Relaxed structures from a DFT study of the Al vacancy at the threading edge (a-type) dislocation in AlN (P63mc)

They can include metastable forms and reference structures, such as a clean host or a free molecule. Learned potentials proposed many of the starting structures, and made any amorphous part.

The defect in the dipole's cell (Al339N340, charge -3), relaxed in r2SCAN:
679
Lattice="26.4386 0 -0.0002 1.6211 26.9622 -0.0001 0 0 9.9566" pbc="T T T"
Al 17.161 21.976 0.009
N 6.067 8.892 1.849
N 8.917 9.116 1.83
N 20.648 13.553 1.849
N 19.236 16.322 1.809
N 22.054 16.314 1.808
N 18.064 19.243 1.809
N 23.228 19.207 1.793
N 20.65 21.796 1.831
N 15.734 0.246 1.895
N 19.005 0.159 1.893
N 22.269 0.188 1.894
N 25.567 0.313 1.895
N 12.412 0.425 1.895
N 2.444 0.476 1.896
N 5.767 0.641 1.9
N 9.073 0.671 1.904
N 17.418 2.845 1.895
N 20.636 2.813 1.894
N 23.866 2.865 1.895
N 0.694 2.991 1.897
N 14.169 2.96 1.9
N 4.001 3.164 1.901
N 10.846 3.168 1.893
N 7.377 3.376 1.911
N 19.074 5.489 1.891
N 22.225 5.49 1.891
N 15.932 5.571 1.894
N 25.394 5.573 1.894
N 2.149 5.729 1.899
N 12.784 5.73 1.887
N 5.374 5.961 1.906
N 8.53 6.452 1.893
N 17.606 8.225 1.884
N 20.651 8.17 1.882
N 23.702 8.218 1.883
N 14.595 8.371 1.888
N 26.724 8.363 1.884
N 3.242 8.578 1.881
N 11.641 8.557 1.885
N 19.159 10.892 1.871
N 22.144 10.884 1.87
N 16.2 11.04 1.877
N 25.108 11.023 1.875
N 1.597 11.243 1.879
N 13.278 11.255 1.883
N 4.491 11.495 1.872
N 10.436 11.595 1.868
N 7.416 11.686 1.86
N 17.723 13.691 1.86
N 23.575 13.671 1.858
N 14.819 13.945 1.876
N 26.485 13.915 1.873
N 2.966 14.139 1.877
N 11.922 14.201 1.876
N 5.918 14.308 1.874
N 8.933 14.323 1.875
N 16.367 16.623 1.866
N 24.928 16.578 1.86
N 1.42 16.794 1.874
N 13.44 16.847 1.874
N 4.397 16.95 1.879
N 7.423 17.012 1.88
N 10.451 16.978 1.879
N 26.196 19.431 1.869
N 15.073 19.49 1.869
N 2.79 19.574 1.88
N 12.041 19.62 1.879
N 5.872 19.666 1.884
N 8.965 19.683 1.883
N 24.104 21.909 1.891
N 17.053 21.996 1.873
N 27.41 22.115 1.885
N 13.812 22.198 1.883
N 4.209 22.257 1.888
N 7.415 22.332 1.89
N 10.607 22.312 1.888
N 18.958 24.489 1.892
N 22.275 24.465 1.894
N 25.611 24.605 1.893
N 15.607 24.7 1.891
N 2.489 24.776 1.891
N 5.778 24.922 1.894
N 12.294 24.899 1.893
N 9.039 24.983 1.895
Al 20.642 15.33 2.433
Al 17.731 15.491 2.45
Al 23.553 15.468 2.446
Al 16.51 18.446 2.434
Al 24.764 18.385 2.431
Al 25.793 21.185 2.45
Al 15.429 21.257 2.446
Al 20.613 23.564 2.441
Al 17.246 23.723 2.449
Al 15.779 2.037 2.476
Al 19.021 1.952 2.474
Al 22.257 1.979 2.475
Al 25.521 2.098 2.477
Al 12.494 2.195 2.484
Al 2.38 2.263 2.477
Al 5.723 2.449 2.476
Al 9.079 2.497 2.479
Al 17.484 4.638 2.481
Al 20.648 4.605 2.479
Al 14.333 4.75 2.487
Al 23.826 4.657 2.479
Al 0.589 4.78 2.481
Al 3.828 4.955 2.479
Al 7.162 5.206 2.474
Al 19.113 7.284 2.481
Al 22.189 7.285 2.481
Al 16.057 7.369 2.486
Al 25.258 7.369 2.483
Al 1.847 7.52 2.485
Al 13.043 7.523 2.495
Al 4.798 7.727 2.484
Al 10.039 7.811 2.498
Al 7.567 8.063 2.462
Al 17.642 10.022 2.479
Al 20.649 9.963 2.477
Al 23.661 10.014 2.478
Al 14.677 10.176 2.483
Al 26.635 10.165 2.48
Al 3.127 10.379 2.48
Al 11.74 10.393 2.478
Al 6.013 10.651 2.478
Al 8.902 10.804 2.477
Al 19.154 12.681 2.469
Al 22.139 12.673 2.468
Al 16.21 12.844 2.474
Al 25.089 12.825 2.472
Al 1.567 13.05 2.476
Al 13.298 13.074 2.475
Al 4.485 13.278 2.48
Al 7.426 13.434 2.483
Al 10.405 13.356 2.483
Al 26.444 15.724 2.469
Al 14.849 15.763 2.469
Al 2.943 15.933 2.477
Al 11.922 15.986 2.479
Al 5.92 16.082 2.481
Al 8.932 16.098 2.481
Al 19.276 18.049 2.477
Al 21.991 18.053 2.47
Al 1.3 18.589 2.47
Al 13.538 18.641 2.47
Al 4.346 18.735 2.475
Al 7.422 18.795 2.477
Al 10.495 18.763 2.476
Al 19.169 20.671 2.508
Al 22.252 20.738 2.476
Al 2.617 21.35 2.465
Al 12.193 21.402 2.465
Al 5.825 21.45 2.471
Al 9.008 21.468 2.472
Al 23.965 23.668 2.455
Al 27.299 23.887 2.465
Al 4.157 24.039 2.47
Al 13.921 23.977 2.46
Al 7.418 24.122 2.471
Al 10.654 24.1 2.469
Al 18.979 26.285 2.465
Al 22.26 26.259 2.467
Al 25.558 26.385 2.471
Al 15.669 26.472 2.471
Al 2.435 26.557 2.473
Al 5.753 26.715 2.473
Al 12.325 26.695 2.471
Al 9.047 26.785 2.472
Al 11.323 4.811 2.584
N 20.64 19.312 2.729
N 7.517 8.03 4.325
N 8.892 10.78 4.332
N 20.637 15.258 4.306
N 17.665 15.395 4.329
N 23.62 15.371 4.323
N 19.102 17.88 4.32
N 22.172 17.86 4.306
N 16.442 18.407 4.332
N 24.833 18.356 4.326
N 19.021 1.98 4.384
N 22.26 2.005 4.383
N 15.773 2.067 4.386
N 25.525 2.127 4.384
N 12.476 2.239 4.39
N 2.381 2.293 4.387
N 5.724 2.478 4.395
N 9.079 2.531 4.401
N 17.483 4.648 4.381
N 20.649 4.617 4.38
N 23.826 4.669 4.38
N 0.585 4.793 4.382
N 14.321 4.766 4.384
N 11.185 4.928 4.36
N 3.816 4.966 4.386
N 7.146 5.21 4.395
N 19.113 7.277 4.374
N 22.189 7.279 4.373
N 16.057 7.356 4.375
N 25.254 7.359 4.373
N 1.832 7.502 4.371
N 13.053 7.502 4.374
N 4.763 7.698 4.365
N 10.069 7.722 4.373
N 20.648 9.941 4.364
N 17.631 9.996 4.367
N 23.67 9.99 4.365
N 14.66 10.145 4.37
N 26.649 10.136 4.368
N 3.135 10.352 4.369
N 11.726 10.356 4.376
N 6.011 10.631 4.352
N 19.138 12.638 4.351
N 22.151 12.631 4.35
N 16.172 12.792 4.36
N 25.124 12.774 4.357
N 1.591 13.02 4.367
N 13.27 13.04 4.371
N 4.5 13.257 4.365
N 10.385 13.331 4.361
N 7.428 13.416 4.357
N 14.813 15.726 4.362
N 26.477 15.691 4.359
N 2.965 15.912 4.367
N 11.899 15.964 4.366
N 5.929 16.069 4.367
N 8.925 16.086 4.367
N 1.332 18.575 4.366
N 13.506 18.625 4.366
N 4.359 18.731 4.372
N 7.423 18.794 4.373
N 10.483 18.758 4.372
N 18.794 20.949 4.415
N 22.475 20.919 4.424
N 25.825 21.2 4.38
N 15.409 21.261 4.378
N 2.629 21.367 4.379
N 12.187 21.414 4.377
N 5.83 21.465 4.379
N 9.007 21.48 4.379
N 20.613 23.584 4.382
N 23.977 23.741 4.375
N 17.246 23.797 4.372
N 27.311 23.925 4.379
N 13.908 24.012 4.378
N 4.165 24.069 4.382
N 7.42 24.146 4.382
N 10.648 24.124 4.381
N 18.978 26.326 4.382
N 22.26 26.296 4.383
N 25.566 26.426 4.383
N 15.66 26.511 4.385
N 2.443 26.594 4.384
N 5.759 26.747 4.387
N 12.317 26.73 4.388
N 9.046 26.813 4.388
Al 20.647 18.778 4.684
Al 12.761 5.727 4.949
Al 5.348 5.97 4.949
Al 8.493 6.523 4.936
Al 8.9 9.068 4.947
Al 16.376 16.608 4.943
Al 24.916 16.566 4.941
Al 24.07 21.927 4.945
Al 17.172 21.972 4.918
Al 18.963 24.489 4.947
Al 22.269 24.46 4.95
Al 19.005 0.166 4.958
Al 22.265 0.197 4.959
Al 15.738 0.255 4.957
Al 25.561 0.331 4.961
Al 12.42 0.444 4.958
Al 2.44 0.499 4.963
Al 5.767 0.66 4.961
Al 9.076 0.684 4.959
Al 20.636 2.822 4.963
Al 17.421 2.853 4.962
Al 23.863 2.878 4.963
Al 0.687 3.009 4.963
Al 14.173 2.973 4.957
Al 3.993 3.184 4.961
Al 10.851 3.221 4.952
Al 7.372 3.394 4.958
Al 19.076 5.494 4.965
Al 22.223 5.497 4.965
Al 15.936 5.573 4.964
Al 25.386 5.58 4.963
Al 2.134 5.734 4.959
Al 17.607 8.222 4.969
Al 20.65 8.171 4.967
Al 23.7 8.217 4.967
Al 14.597 8.362 4.971
Al 26.719 8.354 4.968
Al 11.631 8.531 4.967
Al 3.23 8.56 4.969
Al 6.057 8.871 4.959
Al 19.153 10.885 4.966
Al 22.146 10.879 4.965
Al 16.189 11.024 4.968
Al 25.117 11.008 4.966
Al 1.601 11.229 4.966
Al 13.269 11.238 4.967
Al 4.497 11.48 4.967
Al 10.416 11.567 4.968
Al 7.419 11.665 4.966
Al 20.646 13.539 4.955
Al 23.597 13.641 4.96
Al 17.699 13.661 4.962
Al 14.811 13.931 4.961
Al 26.49 13.903 4.96
Al 2.973 14.126 4.967
Al 11.909 14.183 4.968
Al 5.924 14.296 4.969
Al 8.93 14.313 4.969
Al 19.194 16.211 4.97
Al 22.094 16.194 4.958
Al 1.417 16.782 4.965
Al 13.442 16.833 4.965
Al 4.398 16.943 4.97
Al 7.424 17.008 4.97
Al 10.453 16.971 4.969
Al 18.036 19.192 4.993
Al 23.247 19.156 4.989
Al 26.179 19.413 4.964
Al 15.092 19.471 4.963
Al 2.78 19.572 4.968
Al 12.054 19.617 4.966
Al 5.87 19.669 4.969
Al 8.97 19.684 4.968
Al 20.613 21.74 5.036
Al 27.388 22.128 4.96
Al 13.85 22.202 4.955
Al 4.201 22.27 4.964
Al 7.418 22.343 4.964
Al 10.621 22.32 4.962
Al 25.596 24.617 4.956
Al 15.63 24.693 4.951
Al 2.479 24.796 4.961
Al 5.776 24.94 4.962
Al 12.305 24.908 4.958
Al 9.044 24.995 4.961
N 20.661 18.986 6.512
N 6.067 8.892 6.827
N 8.918 9.115 6.809
N 19.157 10.891 6.849
N 22.145 10.883 6.848
N 10.436 11.594 6.847
N 7.416 11.686 6.839
N 20.648 13.55 6.825
N 17.714 13.687 6.842
N 23.587 13.662 6.839
N 22.079 16.247 6.791
N 19.219 16.278 6.804
N 16.36 16.617 6.839
N 24.936 16.573 6.835
N 23.324 19.237 6.834
N 17.971 19.282 6.839
N 26.212 19.419 6.849
N 15.067 19.475 6.848
N 17.132 21.986 6.836
N 15.734 0.246 6.873
N 19.006 0.161 6.872
N 22.27 0.188 6.872
N 25.568 0.313 6.873
N 12.414 0.421 6.873
N 2.444 0.476 6.874
N 5.767 0.64 6.879
N 9.074 0.67 6.882
N 17.418 2.844 6.874
N 20.636 2.813 6.872
N 23.866 2.865 6.873
N 0.694 2.991 6.875
N 14.168 2.959 6.878
N 4.001 3.164 6.879
N 10.846 3.166 6.872
N 7.377 3.376 6.89
N 19.074 5.489 6.87
N 22.225 5.49 6.87
N 15.932 5.571 6.872
N 25.395 5.573 6.872
N 2.15 5.728 6.877
N 12.784 5.73 6.865
N 5.374 5.961 6.885
N 8.53 6.452 6.872
N 17.606 8.225 6.863
N 20.651 8.17 6.861
N 23.703 8.217 6.861
N 14.595 8.37 6.866
N 26.725 8.361 6.863
N 3.243 8.577 6.859
N 11.641 8.556 6.863
N 16.198 11.037 6.857
N 25.111 11.018 6.854
N 1.598 11.242 6.858
N 13.277 11.254 6.861
N 4.492 11.495 6.851
N 14.815 13.941 6.854
N 26.489 13.911 6.851
N 2.968 14.138 6.855
N 11.92 14.2 6.854
N 5.919 14.308 6.853
N 8.933 14.323 6.853
N 1.427 16.792 6.853
N 13.436 16.845 6.853
N 4.4 16.95 6.857
N 7.423 17.013 6.859
N 10.45 16.978 6.858
N 2.796 19.574 6.858
N 12.039 19.62 6.857
N 5.874 19.667 6.862
N 8.965 19.683 6.862
N 20.604 21.796 6.918
N 24.102 21.933 6.851
N 27.409 22.115 6.862
N 13.829 22.195 6.859
N 4.209 22.257 6.866
N 7.417 22.332 6.868
N 10.611 22.312 6.866
N 18.957 24.498 6.866
N 22.277 24.467 6.868
N 25.612 24.607 6.868
N 15.615 24.686 6.864
N 2.489 24.776 6.869
N 5.778 24.922 6.872
N 12.297 24.896 6.871
N 9.04 24.982 6.873
Al 7.567 8.062 7.44
Al 19.153 12.683 7.448
Al 22.14 12.674 7.446
Al 20.643 15.331 7.443
Al 26.45 15.721 7.448
Al 14.845 15.759 7.449
Al 19.324 18.105 7.39
Al 21.974 18.06 7.374
Al 18.755 20.939 7.407
Al 22.45 20.867 7.391
Al 15.434 21.24 7.423
Al 25.801 21.174 7.429
Al 2.618 21.35 7.444
Al 12.199 21.401 7.443
Al 5.826 21.451 7.45
Al 9.01 21.468 7.45
Al 20.612 23.592 7.449
Al 17.25 23.748 7.436
Al 23.972 23.692 7.444
Al 27.3 23.887 7.445
Al 4.157 24.04 7.448
Al 13.923 23.975 7.442
Al 7.418 24.122 7.45
Al 10.655 24.1 7.448
Al 18.979 26.293 7.446
Al 22.261 26.263 7.446
Al 15.67 26.467 7.449
Al 12.326 26.693 7.449
Al 15.778 2.037 7.455
Al 19.021 1.954 7.453
Al 22.257 1.98 7.454
Al 25.522 2.099 7.455
Al 12.495 2.192 7.462
Al 2.38 2.263 7.456
Al 5.723 2.448 7.454
Al 9.079 2.496 7.457
Al 17.484 4.638 7.459
Al 20.648 4.606 7.457
Al 14.333 4.749 7.465
Al 23.826 4.657 7.458
Al 0.589 4.78 7.459
Al 3.828 4.955 7.457
Al 7.162 5.206 7.452
Al 19.113 7.284 7.46
Al 22.189 7.285 7.459
Al 16.057 7.369 7.464
Al 25.258 7.368 7.461
Al 1.848 7.519 7.464
Al 13.042 7.522 7.474
Al 4.799 7.726 7.462
Al 10.039 7.811 7.476
Al 17.642 10.022 7.459
Al 20.649 9.964 7.455
Al 23.661 10.013 7.457
Al 14.675 10.175 7.462
Al 26.637 10.163 7.46
Al 3.128 10.378 7.458
Al 11.739 10.392 7.457
Al 6.013 10.651 7.456
Al 8.902 10.803 7.455
Al 16.206 12.841 7.456
Al 25.095 12.818 7.454
Al 1.57 13.049 7.455
Al 13.295 13.072 7.455
Al 4.486 13.277 7.458
Al 7.426 13.434 7.461
Al 10.404 13.355 7.462
Al 17.725 15.492 7.46
Al 23.566 15.46 7.456
Al 2.947 15.932 7.457
Al 11.92 15.985 7.458
Al 5.922 16.082 7.46
Al 8.932 16.098 7.46
Al 16.491 18.418 7.479
Al 24.792 18.366 7.476
Al 1.312 18.586 7.453
Al 13.531 18.638 7.453
Al 4.35 18.735 7.455
Al 7.423 18.796 7.456
Al 10.494 18.763 7.455
Al 25.56 26.387 7.45
Al 2.436 26.556 7.451
Al 5.753 26.715 7.451
Al 9.047 26.785 7.45
Al 11.324 4.809 7.562
N 22.037 17.928 9.165
N 19.226 17.967 9.182
N 11.185 4.929 9.338
N 1.831 7.503 9.35
N 4.763 7.698 9.344
N 7.518 8.031 9.303
N 20.648 9.941 9.342
N 17.632 9.997 9.345
N 23.669 9.991 9.344
N 14.663 10.149 9.35
N 26.647 10.139 9.347
N 3.134 10.353 9.348
N 6.011 10.632 9.331
N 8.893 10.78 9.31
N 19.141 12.64 9.33
N 22.147 12.633 9.328
N 16.182 12.802 9.342
N 25.116 12.782 9.339
N 1.587 13.023 9.346
N 4.498 13.258 9.343
N 10.387 13.332 9.34
N 7.428 13.417 9.335
N 20.638 15.259 9.304
N 17.69 15.423 9.333
N 23.595 15.394 9.329
N 14.825 15.732 9.342
N 26.466 15.697 9.338
N 2.96 15.914 9.347
N 11.904 15.966 9.346
N 5.928 16.07 9.346
N 8.926 16.086 9.346
N 24.796 18.366 9.348
N 1.32 18.579 9.349
N 13.516 18.629 9.347
N 18.748 21.023 9.337
N 22.476 20.975 9.326
N 25.821 21.208 9.35
N 15.406 21.27 9.338
N 19.02 1.98 9.362
N 22.261 2.006 9.361
N 15.772 2.067 9.364
N 25.525 2.128 9.362
N 12.476 2.24 9.368
N 2.382 2.293 9.365
N 5.724 2.478 9.373
N 9.079 2.532 9.379
N 17.483 4.648 9.36
N 20.649 4.617 9.358
N 23.826 4.67 9.359
N 0.585 4.794 9.361
N 14.32 4.766 9.362
N 3.816 4.966 9.364
N 7.146 5.21 9.373
N 19.112 7.277 9.352
N 22.189 7.279 9.351
N 16.057 7.357 9.354
N 25.254 7.36 9.351
N 13.054 7.503 9.353
N 10.069 7.723 9.352
N 11.728 10.357 9.355
N 13.275 13.042 9.35
N 16.47 18.419 9.353
N 4.355 18.732 9.352
N 7.422 18.794 9.352
N 10.486 18.759 9.351
N 2.628 21.368 9.357
N 12.187 21.415 9.353
N 5.83 21.464 9.358
N 9.007 21.48 9.357
N 20.612 23.619 9.36
N 23.98 23.744 9.36
N 17.239 23.803 9.35
N 27.312 23.927 9.357
N 13.907 24.015 9.357
N 4.166 24.069 9.36
N 7.42 24.145 9.361
N 10.648 24.125 9.359
N 18.976 26.33 9.362
N 22.262 26.299 9.362
N 25.568 26.427 9.361
N 15.657 26.513 9.361
N 2.444 26.594 9.362
N 5.759 26.747 9.365
N 12.316 26.731 9.366
N 9.046 26.813 9.366
Al 19.005 0.166 9.937
Al 22.266 0.198 9.937
Al 15.736 0.255 9.936
Al 25.562 0.331 9.94
Al 12.419 0.445 9.937
Al 2.44 0.499 9.941
Al 5.767 0.66 9.939
Al 9.075 0.684 9.938
Al 20.637 2.822 9.941
Al 17.421 2.853 9.941
Al 23.863 2.879 9.941
Al 0.688 3.009 9.941
Al 14.173 2.973 9.936
Al 3.993 3.184 9.939
Al 10.851 3.222 9.93
Al 7.372 3.394 9.937
Al 19.076 5.494 9.944
Al 22.223 5.498 9.943
Al 15.935 5.573 9.942
Al 25.386 5.581 9.941
Al 2.133 5.735 9.938
Al 12.761 5.728 9.927
Al 5.348 5.97 9.928
Al 8.493 6.524 9.915
Al 17.607 8.224 9.947
Al 20.65 8.171 9.945
Al 23.7 8.218 9.945
Al 14.598 8.364 9.949
Al 26.718 8.356 9.946
Al 11.631 8.532 9.945
Al 3.23 8.561 9.947
Al 6.057 8.872 9.938
Al 8.9 9.069 9.925
Al 19.154 10.889 9.943
Al 22.145 10.882 9.942
Al 16.193 11.031 9.946
Al 25.113 11.014 9.944
Al 1.6 11.231 9.945
Al 13.271 11.24 9.946
Al 4.496 11.481 9.946
Al 10.416 11.568 9.947
Al 7.419 11.666 9.945
Al 20.646 13.551 9.931
Al 17.715 13.682 9.936
Al 23.582 13.658 9.935
Al 14.818 13.937 9.939
Al 26.484 13.909 9.938
Al 2.97 14.127 9.946
Al 11.912 14.184 9.947
Al 5.924 14.297 9.948
Al 8.931 14.314 9.947
Al 19.242 16.344 9.874
Al 22.049 16.316 9.875
Al 16.395 16.624 9.927
Al 24.896 16.581 9.924
Al 1.407 16.786 9.942
Al 13.451 16.836 9.943
Al 4.395 16.943 9.948
Al 7.424 17.008 9.948
Al 10.455 16.971 9.948
Al 18.202 19.211 9.887
Al 23.06 19.167 9.873
Al 26.15 19.423 9.943
Al 15.113 19.483 9.94
Al 2.773 19.573 9.946
Al 12.059 19.618 9.945
Al 5.868 19.668 9.947
Al 8.971 19.684 9.946
Al 20.617 21.717 9.872
Al 27.384 22.128 9.937
Al 13.852 22.202 9.934
Al 4.2 22.27 9.942
Al 7.418 22.342 9.942
Al 10.621 22.32 9.94
Al 18.96 24.488 9.931
Al 22.268 24.462 9.934
Al 25.596 24.616 9.939
Al 15.629 24.695 9.938
Al 2.479 24.796 9.94
Al 5.776 24.94 9.941
Al 12.304 24.909 9.937
Al 9.044 24.995 9.939
Al 24.054 21.918 9.952
